Relaxed structures from a DFT study of interstitial H in amorphous In-Ga-Zn oxide (In:Ga:Zn = 1:2:1)

They can include metastable forms and reference structures, such as a clean host or a free molecule. Learned potentials proposed many of the starting structures, and made any amorphous part.

A periodic cell (Ga36HIn18O99Zn18, charge +1), relaxed in r2SCAN:
172
Lattice="12.8631 0 0 0 12.8631 0 0 0 12.8631" pbc="T T T"
In 3.91 1.168 0.089
O 5.273 12.436 0.068
O 9.826 5.079 0.42
O 3.621 5.153 0.444
Ga 1.983 6.057 0.372
In 3.129 9.679 0.385
O 12.509 9.852 0.387
O 7.247 9.954 0.38
Zn 0.199 2.026 0.546
O 11.955 7.26 0.63
O 6.793 5.031 0.652
O 8.336 7.408 0.683
O 2.035 7.877 0.65
O 12.076 3.89 0.798
O 2.162 2.246 0.87
Ga 10.215 3.075 0.855
O 4.799 2.762 1.194
Ga 6.647 3.15 1.189
In 6.301 8.364 1.216
Ga 0.422 8.526 1.354
O 8.456 2.633 1.526
O 11.312 1.725 1.562
Ga 3.075 3.708 1.589
O 0.18 12.509 1.582
Ga 5.08 11.665 1.723
In 10.234 6.892 1.799
O 4.76 9.811 1.848
O 9.876 11.903 1.802
O 1.573 5.028 1.886
O 3.46 12.735 1.884
O 1.965 10.215 2.084
Ga 11.353 0.094 2.328
Ga 12.729 4.536 2.407
Ga 1.773 11.988 2.386
O 6.352 12.335 2.797
Zn 7.043 5.602 2.928
O 6.066 7.248 2.896
O 10.263 8.726 2.884
O 6.631 3.687 3.22
O 11.555 5.759 3.151
O 0.312 8.376 3.155
In 8.299 11.702 3.22
Zn 3.096 1.331 3.338
O 8.862 6.263 3.288
O 3.275 3.312 3.447
Zn 8.381 2.429 3.476
O 0.179 3.304 3.746
O 7.265 9.7 3.711
Zn 8.618 8.251 3.78
Zn 2.018 9.186 3.795
O 1.76 0.09 3.902
Ga 11.674 9.174 3.919
O 10.05 3.328 3.978
In 5.217 8.962 3.983
O 11.532 0.575 4.11
O 3.433 7.94 4.141
O 8.284 0.72 4.261
Ga 11.582 2.397 4.417
Ga 9.91 5.132 4.44
Zn 5.476 12.443 4.519
In 5.097 3.334 4.6
O 4.332 10.857 4.56
O 12.028 10.851 4.639
Zn 1.813 3.94 4.665
O 4.434 1.213 4.84
Zn 12.663 6.451 4.808
O 9.284 10.935 4.945
Zn 0.324 12.556 4.984
O 1.581 5.79 5.156
Ga 3.169 6.67 5.403
O 8.323 5.057 5.497
O 4.505 5.336 5.474
O 12.018 8.182 5.49
O 1.78 10.092 5.483
O 11.2 5.43 5.727
O 8.904 8.204 5.789
O 6.158 8.261 5.941
In 7.667 9.981 5.852
Ga 10.74 11.497 5.904
Ga 3.202 11.083 6.013
O 6.707 11.961 5.959
Ga 8.007 0.55 6.091
O 2.08 2.658 6.163
O 11.883 2.394 6.305
Zn 0.126 9.723 6.349
O 7.322 2.297 6.444
Ga 3.408 1.359 6.467
In 7.581 6.704 6.466
O 2.311 12.653 6.571
O 9.76 0.125 6.693
O 4.761 2.977 6.726
Zn 10.553 8.183 6.787
O 12.401 12.571 6.776
Zn 8.264 3.865 6.998
O 3.374 7.61 7.084
Ga 4.801 4.773 7.219
O 11.179 10.151 7.22
Ga 0.636 2.76 7.263
Ga 11.2 1.057 7.37
O 4.454 10.676 7.381
Ga 11.242 5.041 7.496
H 1.908 8.817 7.526
O 6.544 5.176 7.668
In 5.114 8.762 7.663
Ga 6.034 1.882 7.813
O 4.536 0.643 7.872
O 7.13 10.13 7.904
Ga 6.007 11.761 7.866
O 7.23 0.357 8.043
O 0.006 4.297 7.972
O 1.143 9.189 8.009
O 9.786 4.093 8.138
Ga 1.006 12.55 8.101
O 11.132 6.842 8.154
O 8.369 6.896 8.4
O 0.921 1.488 8.581
O 3.75 5.261 8.611
Ga 2.902 6.894 8.749
O 1.183 6.501 9.021
Zn 12.668 7.744 8.975
Zn 8.852 0.383 9.12
O 10.71 1.391 9.106
Ga 11.216 10.565 9.086
O 2.399 11.811 9.16
O 5.676 2.852 9.324
O 9.917 9.03 9.304
Ga 8.396 10.059 9.267
O 9.549 11.503 9.33
O 5.567 7.657 9.357
O 12.558 11.86 9.353
In 6.912 6.043 9.633
Ga 9.761 7.197 9.555
Ga 3.957 12.715 9.583
O 5.535 11.811 9.741
Zn 4.051 3.801 9.942
In 0.774 4.709 9.934
O 3.108 8.323 9.984
In 1.718 10.011 9.975
In 9.952 3.253 10.078
O 12.487 9.345 10.101
O 8.202 1.905 10.161
O 2.289 3.453 10.37
Zn 11.715 0.487 10.502
Zn 1.681 1.666 10.516
O 11.734 4.137 10.606
Ga 6.825 3.206 10.704
O 7.325 9.655 10.661
O 8.174 4.549 10.803
O 3.507 1.013 10.914
O 5.531 4.817 10.927
O 11.012 6.938 10.893
Ga 4.786 8.364 10.865
O 8.262 7.101 11.052
O 0.36 0.962 11.715
In 6.34 11.229 11.666
O 0.929 5.742 11.817
O 4.601 9.895 11.783
In 11.51 8.713 11.858
O 1.944 10.794 11.896
O 11.127 12.107 11.895
Ga 8.36 1.361 12.025
O 9.947 2.3 12.048
Ga 8.224 8.76 12.092
In 11.75 5.443 12.227
O 8.217 12.418 12.15
O 6.764 2.298 12.324
O 9.771 9.712 12.27
Ga 8.31 5.752 12.442
O 5.339 7.357 12.38
In 0.21 11.75 12.481
Ga 5.232 5.532 12.593
Ga 9.686 11.481 12.811

A periodic cell (Ga36HIn18O99Zn18, charge +1), relaxed in HSE06:
172
Lattice="12.8631 0 0 0 12.8631 0 0 0 12.8631" pbc="T T T"
In 3.919 1.161 0.09
O 5.273 12.427 0.07
O 3.615 5.146 0.444
O 9.82 5.091 0.411
Ga 1.98 6.048 0.376
In 3.111 9.675 0.383
O 12.521 9.835 0.367
O 7.215 9.932 0.371
Zn 0.196 2.032 0.519
O 6.782 5.034 0.641
O 11.928 7.26 0.628
O 2.026 7.869 0.649
O 8.326 7.405 0.685
O 2.17 2.242 0.843
Ga 10.204 3.079 0.843
O 12.057 3.899 0.799
O 4.805 2.757 1.177
Ga 6.649 3.159 1.183
In 6.266 8.353 1.194
Ga 0.403 8.502 1.338
O 11.307 1.724 1.527
O 8.454 2.67 1.544
Ga 3.072 3.694 1.577
O 0.175 12.494 1.577
Ga 5.084 11.657 1.722
In 10.219 6.886 1.804
O 4.751 9.81 1.84
O 9.866 11.918 1.808
O 1.567 5.013 1.879
O 3.468 12.74 1.882
O 1.983 10.233 2.075
Ga 11.351 0.108 2.312
Ga 12.72 4.535 2.404
Ga 1.777 11.999 2.375
O 6.358 12.312 2.799
Zn 7.04 5.616 2.926
O 6.061 7.264 2.881
O 10.269 8.71 2.891
O 0.318 8.401 3.138
O 6.608 3.701 3.229
O 11.552 5.759 3.15
In 8.303 11.719 3.237
O 8.863 6.261 3.297
Zn 3.107 1.313 3.35
O 3.271 3.3 3.434
Zn 8.38 2.442 3.486
O 7.264 9.704 3.737
O 0.167 3.317 3.751
Zn 8.624 8.261 3.791
Zn 2.031 9.197 3.782
O 1.75 0.088 3.893
Ga 11.682 9.171 3.912
O 10.047 3.331 4.015
In 5.228 8.965 3.98
O 11.535 0.594 4.087
O 3.448 7.954 4.156
O 8.264 0.729 4.27
Ga 11.584 2.406 4.432
Ga 9.909 5.137 4.454
Zn 5.49 12.441 4.525
In 5.073 3.345 4.587
O 12.009 10.845 4.643
O 4.349 10.852 4.571
Zn 1.813 3.935 4.663
O 4.44 1.218 4.843
Zn 12.663 6.44 4.812
O 9.268 10.949 4.957
Zn 0.299 12.547 4.958
O 1.589 5.792 5.144
Ga 3.171 6.672 5.397
O 8.332 5.086 5.521
O 4.493 5.33 5.471
O 12.025 8.18 5.476
O 1.784 10.1 5.478
O 11.201 5.433 5.739
O 8.899 8.216 5.8
In 7.66 9.985 5.858
Ga 10.733 11.479 5.918
O 6.162 8.257 5.957
Ga 3.21 11.08 6.012
O 6.716 11.966 5.971
Ga 8.017 0.546 6.102
O 2.101 2.67 6.183
O 11.907 2.376 6.312
Zn 0.135 9.712 6.341
Ga 3.421 1.36 6.47
O 7.368 2.284 6.503
In 7.59 6.722 6.489
O 2.334 12.652 6.575
O 9.772 0.122 6.694
O 4.8 2.983 6.706
Zn 10.562 8.173 6.773
O 12.411 12.558 6.769
Zn 8.274 3.883 7.007
O 3.364 7.608 7.083
Ga 4.818 4.773 7.21
O 11.181 10.138 7.219
Ga 0.65 2.76 7.274
Ga 11.219 1.042 7.373
O 4.468 10.666 7.377
Ga 11.251 5.044 7.508
H 1.909 8.812 7.533
O 6.543 5.208 7.675
In 5.099 8.751 7.655
Ga 6.046 1.875 7.826
O 4.53 0.664 7.887
O 7.152 10.134 7.904
Ga 6.019 11.742 7.88
O 0.008 4.289 7.985
O 1.141 9.175 8.009
O 7.219 0.338 8.064
O 9.802 4.097 8.149
Ga 1.018 12.545 8.089
O 11.134 6.847 8.157
O 8.375 6.894 8.414
O 0.921 1.475 8.576
O 3.762 5.272 8.594
Ga 2.888 6.886 8.739
O 1.183 6.485 9.05
Zn 12.672 7.735 8.989
Zn 8.864 0.388 9.101
O 10.72 1.388 9.102
Ga 11.223 10.558 9.079
O 2.401 11.794 9.152
O 5.684 2.861 9.323
O 9.922 9.037 9.323
Ga 8.408 10.073 9.271
O 9.568 11.506 9.321
O 12.567 11.846 9.334
O 5.571 7.684 9.359
In 6.907 6.066 9.638
Ga 9.765 7.208 9.558
Ga 3.953 12.708 9.578
O 5.52 11.796 9.745
Zn 4.052 3.818 9.926
In 0.764 4.698 9.951
O 3.095 8.318 9.97
In 1.71 10.009 9.971
O 8.209 1.916 10.148
In 9.956 3.253 10.075
O 12.488 9.343 10.106
O 2.285 3.447 10.337
Zn 11.727 0.458 10.488
Zn 1.693 1.657 10.516
O 11.721 4.152 10.611
Ga 6.832 3.223 10.698
O 7.349 9.684 10.669
O 8.168 4.566 10.792
O 3.507 0.988 10.925
O 5.531 4.83 10.92
O 11.006 6.95 10.899
Ga 4.759 8.357 10.863
O 8.25 7.112 11.058
O 0.363 0.945 11.707
In 6.323 11.216 11.667
O 0.917 5.719 11.834
O 4.584 9.878 11.79
In 11.491 8.725 11.852
O 1.925 10.776 11.889
O 11.132 12.093 11.899
Ga 8.352 1.357 11.996
O 9.923 2.312 12.043
Ga 8.22 8.765 12.099
O 8.215 12.42 12.15
In 11.738 5.452 12.228
O 6.78 2.315 12.316
O 9.766 9.712 12.306
Ga 8.304 5.761 12.439
O 5.31 7.348 12.375
In 0.208 11.74 12.486
Ga 5.221 5.525 12.586
Ga 9.683 11.49 12.814

A periodic cell (Ga36In18O99Zn18), relaxed in r2SCAN:
171
Lattice="12.8631 0 0 0 12.8631 0 0 0 12.8631" pbc="T T T"
In 3.927 1.157 0.101
O 5.279 12.414 0.078
O 9.814 5.047 0.446
Ga 1.974 6.032 0.395
In 3.123 9.652 0.367
O 12.488 9.826 0.428
O 7.235 9.92 0.394
O 3.613 5.128 0.458
Zn 0.196 1.939 0.584
O 6.79 5.014 0.661
O 11.964 7.223 0.657
O 8.351 7.39 0.715
O 2.033 7.853 0.673
O 12.067 3.846 0.814
O 2.166 2.217 0.881
Ga 10.223 3.032 0.877
O 4.807 2.748 1.204
Ga 6.656 3.136 1.202
In 6.288 8.331 1.226
Ga 0.418 8.497 1.376
O 8.459 2.599 1.537
O 0.179 12.511 1.53
O 11.303 1.679 1.601
Ga 3.071 3.683 1.599
Ga 5.08 11.633 1.727
In 10.232 6.861 1.818
O 9.88 11.868 1.819
O 1.569 4.999 1.908
O 4.75 9.784 1.858
O 3.48 12.726 1.896
O 1.97 10.238 2.065
Ga 11.37 0.04 2.379
Ga 12.722 4.497 2.42
Ga 1.765 12.016 2.356
O 6.349 12.285 2.814
O 6.03 7.21 2.901
O 10.297 8.674 2.927
Zn 7.048 5.59 2.95
O 6.647 3.668 3.227
O 11.557 5.728 3.167
O 0.345 8.355 3.18
In 8.307 11.679 3.235
O 8.864 6.241 3.317
Zn 3.109 1.32 3.354
Zn 8.399 2.409 3.49
O 3.29 3.296 3.452
O 7.281 9.663 3.724
O 1.687 0.168 3.837
O 0.179 3.271 3.756
Zn 8.654 8.233 3.823
Zn 2.023 9.244 3.794
O 10.066 3.295 4.005
In 5.231 8.941 3.999
Ga 11.71 9.149 3.958
O 3.41 7.977 4.149
O 11.515 0.52 4.153
O 8.261 0.701 4.271
Ga 11.601 2.331 4.429
Ga 9.92 5.1 4.462
O 11.982 10.87 4.517
Zn 5.47 12.414 4.532
In 5.116 3.317 4.611
O 4.325 10.823 4.596
Zn 1.815 3.91 4.661
O 4.449 1.2 4.849
Zn 12.665 6.428 4.821
O 9.278 10.931 4.969
O 1.588 5.766 5.137
Zn 0.502 12.288 5.056
O 4.511 5.3 5.425
Ga 3.18 6.643 5.35
O 1.665 10.313 5.394
O 8.325 5.037 5.512
O 12.056 8.166 5.533
O 11.205 5.421 5.747
O 8.921 8.188 5.833
In 7.676 9.966 5.873
Ga 10.791 11.505 5.856
O 6.181 8.258 5.953
O 6.701 11.947 5.972
Ga 8.015 0.531 6.105
Ga 3.207 11.055 6.063
O 2.094 2.657 6.173
O 11.888 2.393 6.321
O 7.323 2.289 6.446
Ga 3.424 1.364 6.478
In 7.59 6.687 6.492
Zn 0.277 9.546 6.494
O 2.332 12.659 6.567
O 9.774 0.112 6.694
O 4.757 2.98 6.741
Zn 10.567 8.231 6.846
O 12.433 12.565 6.774
Zn 8.283 3.847 7.007
O 3.489 7.503 7.016
Ga 4.751 4.802 7.206
O 11.23 10.169 7.19
Ga 0.644 2.751 7.266
Ga 11.219 1.036 7.367
O 4.452 10.654 7.41
Ga 11.262 5.03 7.517
O 6.5 5.184 7.659
In 5.1 8.729 7.676
Ga 6.041 1.885 7.819
O 4.556 0.632 7.876
O 7.131 10.133 7.914
Ga 6.013 11.755 7.876
O 7.247 0.351 8.047
O 0.037 4.297 7.976
O 9.814 4.045 8.133
O 1.182 9.093 8.083
Ga 1.005 12.551 8.119
O 11.172 6.822 8.183
O 8.422 6.735 8.417
O 0.936 1.491 8.592
O 3.695 5.289 8.597
Ga 2.8 6.966 8.647
Zn 12.725 7.829 8.856
Zn 8.876 0.36 9.116
O 10.718 1.371 9.107
O 1.153 6.501 9.119
Ga 11.239 10.548 9.066
O 9.881 8.977 9.159
O 2.404 11.828 9.165
O 5.678 2.845 9.334
Ga 8.405 10.052 9.263
O 5.661 7.69 9.37
O 9.576 11.478 9.35
O 12.562 11.864 9.364
Ga 9.788 7.165 9.542
In 6.901 6.01 9.641
Ga 3.964 12.709 9.591
O 5.546 11.813 9.751
Zn 4.048 3.843 9.916
O 3.164 8.313 9.934
In 1.708 9.973 9.891
In 0.787 4.689 9.955
In 9.951 3.23 10.085
O 12.394 9.351 10.142
O 8.206 1.872 10.175
O 2.306 3.436 10.393
Zn 11.716 0.471 10.513
Zn 1.693 1.652 10.534
O 11.729 4.13 10.6
Ga 6.827 3.181 10.716
O 7.36 9.673 10.674
O 8.181 4.516 10.813
O 3.517 0.991 10.935
O 5.529 4.799 10.939
Ga 4.795 8.335 10.857
O 10.859 6.903 11.004
O 8.156 7.084 11.087
O 0.371 0.929 11.718
In 6.344 11.211 11.674
O 4.617 9.867 11.789
O 1.916 10.702 11.847
O 0.909 5.693 11.858
In 11.503 8.674 11.889
O 11.122 12.102 11.913
Ga 8.367 1.337 12.038
O 9.956 2.274 12.061
Ga 8.216 8.736 12.104
In 11.732 5.404 12.244
O 8.216 12.398 12.18
O 6.769 2.276 12.337
O 9.764 9.692 12.268
O 5.298 7.337 12.404
In 0.207 11.689 12.445
Ga 8.311 5.741 12.451
Ga 5.224 5.512 12.605
Ga 9.691 11.457 12.826

A periodic cell (Ga36HIn18O99Zn18, charge -1), relaxed in r2SCAN:
172
Lattice="12.8631 0 0 0 12.8631 0 0 0 12.8631" pbc="T T T"
O 5.094 12.201 0.077
In 4.034 1.154 0.215
Ga 2.034 5.979 0.266
O 9.847 5.049 0.369
In 3.121 9.636 0.389
O 7.126 9.837 0.429
O 12.531 9.787 0.384
O 3.652 5.075 0.505
Zn 0.215 1.83 0.627
O 6.817 4.909 0.588
O 11.958 7.168 0.561
O 2.028 7.8 0.595
O 8.305 7.34 0.735
Ga 10.242 2.9 0.839
O 12.032 3.773 0.774
O 2.196 2.194 0.874
Ga 6.705 3.13 1.225
O 4.863 2.716 1.343
Ga 0.396 8.382 1.27
In 6.303 8.208 1.364
O 0.198 12.525 1.422
O 11.312 1.542 1.562
O 8.494 2.603 1.57
Ga 3.059 3.666 1.627
In 10.222 6.887 1.74
O 1.542 4.988 1.821
Ga 5.001 11.541 1.792
O 9.789 11.873 1.786
O 4.724 9.695 1.935
O 3.477 12.738 2.006
O 2.002 10.284 2.053
Ga 12.703 4.492 2.343
Ga 1.725 12.048 2.338
Ga 11.397 12.723 2.39
O 10.278 8.714 2.827
O 6.23 12.245 2.881
O 11.573 5.751 3.1
O 0.333 8.354 3.075
O 6.155 7.23 3.16
In 8.211 11.674 3.198
O 6.67 3.671 3.299
O 8.917 6.322 3.291
Zn 3.051 1.317 3.417
Zn 8.402 2.415 3.513
O 3.24 3.306 3.48
Zn 7.098 5.58 3.472
O 0.115 3.282 3.714
Zn 2.04 9.232 3.713
Ga 11.717 9.365 3.73
O 1.481 0.299 3.753
Zn 8.68 8.3 3.815
O 7.277 9.716 3.827
O 11.931 11.191 3.832
O 11.117 0.669 4.066
O 9.987 3.415 4.063
O 3.405 7.948 4.055
O 8.18 0.693 4.234
In 5.225 8.951 4.161
Ga 11.507 2.422 4.421
Ga 9.919 5.225 4.43
In 5.092 3.29 4.601
Zn 1.741 3.95 4.633
Zn 12.677 6.651 4.586
Zn 5.347 12.315 4.626
O 4.217 10.74 4.824
O 4.41 1.182 4.87
O 9.358 10.992 4.909
O 1.519 5.819 5.044
Zn 0.683 12.169 5.107
Ga 3.142 6.644 5.284
O 12.055 8.41 5.317
O 1.563 10.329 5.257
Ga 10.717 12.146 5.275
O 8.177 5.208 5.419
O 4.499 5.333 5.411
O 11.113 5.704 5.736
O 8.935 8.247 5.828
In 7.76 10.047 5.95
O 6.705 11.949 5.987
Ga 7.968 0.6 6.078
O 6.126 8.372 6.141
O 11.826 2.358 6.245
O 2.078 2.707 6.155
O 7.228 2.353 6.333
Ga 3.046 10.935 6.339
Ga 3.396 1.404 6.482
Zn 0.274 9.692 6.543
O 12.169 12.234 6.503
O 2.3 12.709 6.549
O 9.745 0.358 6.63
In 7.537 6.829 6.568
Zn 10.682 7.978 6.638
O 4.708 3.028 6.716
Zn 8.154 3.935 6.893
O 3.353 7.574 6.912
Ga 0.571 2.772 7.151
Ga 4.744 4.839 7.196
Ga 11.402 0.932 7.442
Ga 11.153 5.019 7.451
O 4.478 10.729 7.573
O 6.504 5.213 7.665
O 11.716 9.349 7.731
Ga 6.022 1.941 7.756
O 12.829 4.341 7.831
O 1.635 10.535 7.831
O 4.538 0.714 7.878
In 4.967 8.758 7.891
Ga 6.049 11.764 7.936
O 7.218 0.419 8.001
O 9.682 4.06 8.038
O 7.223 10.204 7.996
Ga 1.104 12.403 8.141
O 0.369 1.283 8.2
O 10.985 6.732 8.194
Ga 2.741 6.951 8.547
O 8.287 7.047 8.485
O 3.638 5.309 8.561
Zn 8.904 0.357 8.967
O 1.057 6.612 9.016
O 10.642 1.357 9.116
Zn 12.453 7.796 9.051
O 9.672 11.457 9.082
Ga 11.357 10.489 9.151
O 5.658 2.872 9.268
Ga 8.501 10.063 9.337
O 12.534 11.906 9.342
O 3.2 8.58 9.425
O 5.554 7.57 9.495
Ga 9.741 7.188 9.621
O 2.368 12.498 9.573
Ga 4.129 0.187 9.693
In 6.893 6.011 9.681
O 10.004 9.043 9.726
O 2.13 3.184 9.756
In 0.728 4.683 9.796
O 5.576 11.947 9.829
Zn 3.942 3.755 9.887
In 1.917 10.206 9.908
In 9.864 3.204 10.012
O 8.132 1.839 10.13
O 12.735 9.388 10.231
Zn 11.669 0.489 10.511
O 11.66 4.119 10.478
Zn 1.79 1.493 10.597
Ga 6.739 3.14 10.725
O 7.423 9.653 10.711
O 8.097 4.493 10.762
O 11.177 6.922 10.82
O 5.424 4.692 10.939
O 3.798 1.416 11.038
Ga 4.441 7.922 10.958
O 8.363 7.031 11.103
H 3.37 6.767 11.255
O 0.349 0.912 11.692
O 4.477 9.605 11.694
In 6.199 11.013 11.678
O 0.965 5.446 11.777
In 11.466 8.734 11.81
O 11.081 11.954 11.806
Ga 8.316 1.247 11.94
O 2.012 10.831 11.885
O 9.905 2.208 12.01
O 8.162 12.313 12.134
In 11.742 5.345 12.168
Ga 8.187 8.696 12.163
O 6.749 2.206 12.353
In 0.19 11.649 12.377
Ga 8.289 5.69 12.484
O 5.572 7.241 12.49
O 9.747 9.599 12.528
Ga 5.246 5.453 12.605
Ga 9.645 11.421 12.825

A periodic cell (Ga36HIn18O99Zn18, charge -1), relaxed in HSE06:
172
Lattice="12.8631 0 0 0 12.8631 0 0 0 12.8631" pbc="T T T"
O 5.113 12.203 0.078
In 4.052 1.148 0.217
Ga 2.019 5.968 0.266
O 9.837 5.094 0.362
In 3.105 9.619 0.382
O 7.101 9.826 0.413
O 12.536 9.771 0.374
O 3.638 5.063 0.49
Zn 0.217 1.809 0.618
O 6.806 4.917 0.569
O 11.934 7.171 0.567
O 2.017 7.787 0.6
O 8.293 7.354 0.736
Ga 10.24 2.872 0.841
O 11.994 3.776 0.784
O 2.208 2.179 0.865
Ga 6.712 3.142 1.204
O 4.876 2.713 1.326
In 6.285 8.205 1.349
Ga 0.381 8.365 1.265
O 0.201 12.507 1.427
O 11.316 1.52 1.546
O 8.493 2.635 1.583
Ga 3.053 3.655 1.612
In 10.204 6.881 1.745
O 1.528 4.965 1.808
Ga 5.013 11.53 1.783
O 9.782 11.872 1.792
O 4.719 9.694 1.92
O 2.019 10.291 2.042
O 3.49 12.734 1.993
Ga 12.686 4.489 2.342
Ga 1.74 12.049 2.329
Ga 11.397 12.714 2.393
O 10.287 8.701 2.833
O 6.238 12.224 2.878
O 11.57 5.752 3.101
O 6.152 7.25 3.147
O 0.338 8.372 3.065
In 8.215 11.697 3.213
O 6.649 3.69 3.315
O 8.918 6.325 3.304
Zn 3.063 1.303 3.411
Zn 8.382 2.44 3.525
O 3.237 3.299 3.463
Zn 7.093 5.598 3.48
O 1.495 0.284 3.747
O 0.098 3.284 3.713
Zn 2.051 9.235 3.701
Ga 11.724 9.362 3.727
Zn 8.691 8.313 3.827
O 7.279 9.723 3.849
O 11.918 11.188 3.834
O 11.118 0.671 4.063
O 9.981 3.42 4.089
O 3.42 7.96 4.079
O 8.17 0.71 4.241
In 5.239 8.954 4.164
Ga 11.498 2.423 4.431
Ga 9.915 5.23 4.445
In 5.066 3.302 4.588
Zn 1.736 3.94 4.624
Zn 12.668 6.64 4.596
Zn 5.362 12.319 4.625
O 4.236 10.739 4.825
O 4.412 1.19 4.868
O 9.347 11.018 4.912
O 1.523 5.816 5.027
Zn 0.689 12.16 5.103
Ga 3.139 6.642 5.28
O 12.062 8.41 5.312
O 1.579 10.331 5.256
Ga 10.718 12.154 5.273
O 8.182 5.236 5.439
O 4.486 5.327 5.405
O 11.117 5.697 5.745
O 8.936 8.264 5.843
In 7.763 10.058 5.949
O 6.715 11.958 5.992
Ga 7.972 0.604 6.084
O 11.838 2.347 6.245
O 2.085 2.714 6.165
O 6.123 8.368 6.154
Ga 3.06 10.943 6.329
O 7.259 2.346 6.384
Ga 3.403 1.408 6.479
Zn 0.294 9.683 6.542
O 12.166 12.237 6.491
O 2.316 12.708 6.548
O 9.746 0.358 6.641
In 7.544 6.849 6.584
Zn 10.692 7.99 6.646
O 4.732 3.031 6.696
Zn 8.153 3.956 6.908
O 3.331 7.555 6.92
Ga 0.573 2.768 7.152
Ga 4.754 4.836 7.184
Ga 11.416 0.926 7.442
Ga 11.157 5.021 7.464
O 4.498 10.712 7.558
O 6.498 5.235 7.665
O 11.74 9.339 7.733
Ga 6.027 1.933 7.767
O 1.651 10.537 7.829
O 4.526 0.736 7.888
O 12.822 4.321 7.852
In 4.926 8.736 7.872
Ga 6.068 11.74 7.945
O 7.206 0.403 8.018
O 9.695 4.057 8.045
O 7.269 10.223 7.985
Ga 1.126 12.401 8.14
O 0.384 1.273 8.188
O 10.977 6.731 8.201
O 3.645 5.304 8.545
O 8.286 7.026 8.493
Ga 2.728 6.93 8.557
Zn 8.924 0.366 8.933
O 1.05 6.584 9.03
O 10.664 1.359 9.116
Zn 12.444 7.771 9.082
Ga 11.369 10.478 9.141
O 9.7 11.465 9.103
O 5.663 2.881 9.269
Ga 8.517 10.088 9.344
O 12.55 11.89 9.327
O 3.175 8.568 9.422
O 5.545 7.587 9.485
Ga 9.73 7.196 9.625
O 2.374 12.485 9.573
Ga 4.13 0.173 9.687
In 6.879 6.025 9.678
O 10.001 9.044 9.707
O 2.129 3.199 9.811
In 0.712 4.667 9.819
O 5.564 11.923 9.824
Zn 3.946 3.772 9.874
In 1.893 10.195 9.899
In 9.871 3.203 10.007
O 8.146 1.855 10.113
O 12.72 9.382 10.236
Zn 11.687 0.457 10.498
O 11.643 4.136 10.49
Zn 1.813 1.483 10.616
Ga 6.754 3.162 10.712
O 8.097 4.514 10.748
O 7.436 9.681 10.711
O 11.159 6.937 10.83
O 5.431 4.711 10.928
Ga 4.432 7.926 10.947
O 3.806 1.38 11.049
O 8.34 7.05 11.104
H 3.369 6.752 11.239
O 0.36 0.89 11.692
O 4.462 9.598 11.699
In 6.178 10.999 11.671
O 0.934 5.453 11.789
In 11.453 8.741 11.814
O 11.096 11.951 11.823
Ga 8.313 1.25 11.911
O 1.991 10.798 11.874
O 9.887 2.22 12.009
O 8.172 12.326 12.137
In 11.718 5.354 12.176
Ga 8.181 8.709 12.163
O 6.768 2.227 12.335
In 0.193 11.637 12.39
Ga 8.278 5.711 12.478
O 5.542 7.24 12.496
O 9.74 9.613 12.517
Ga 5.23 5.455 12.594
Ga 9.647 11.434 12.825
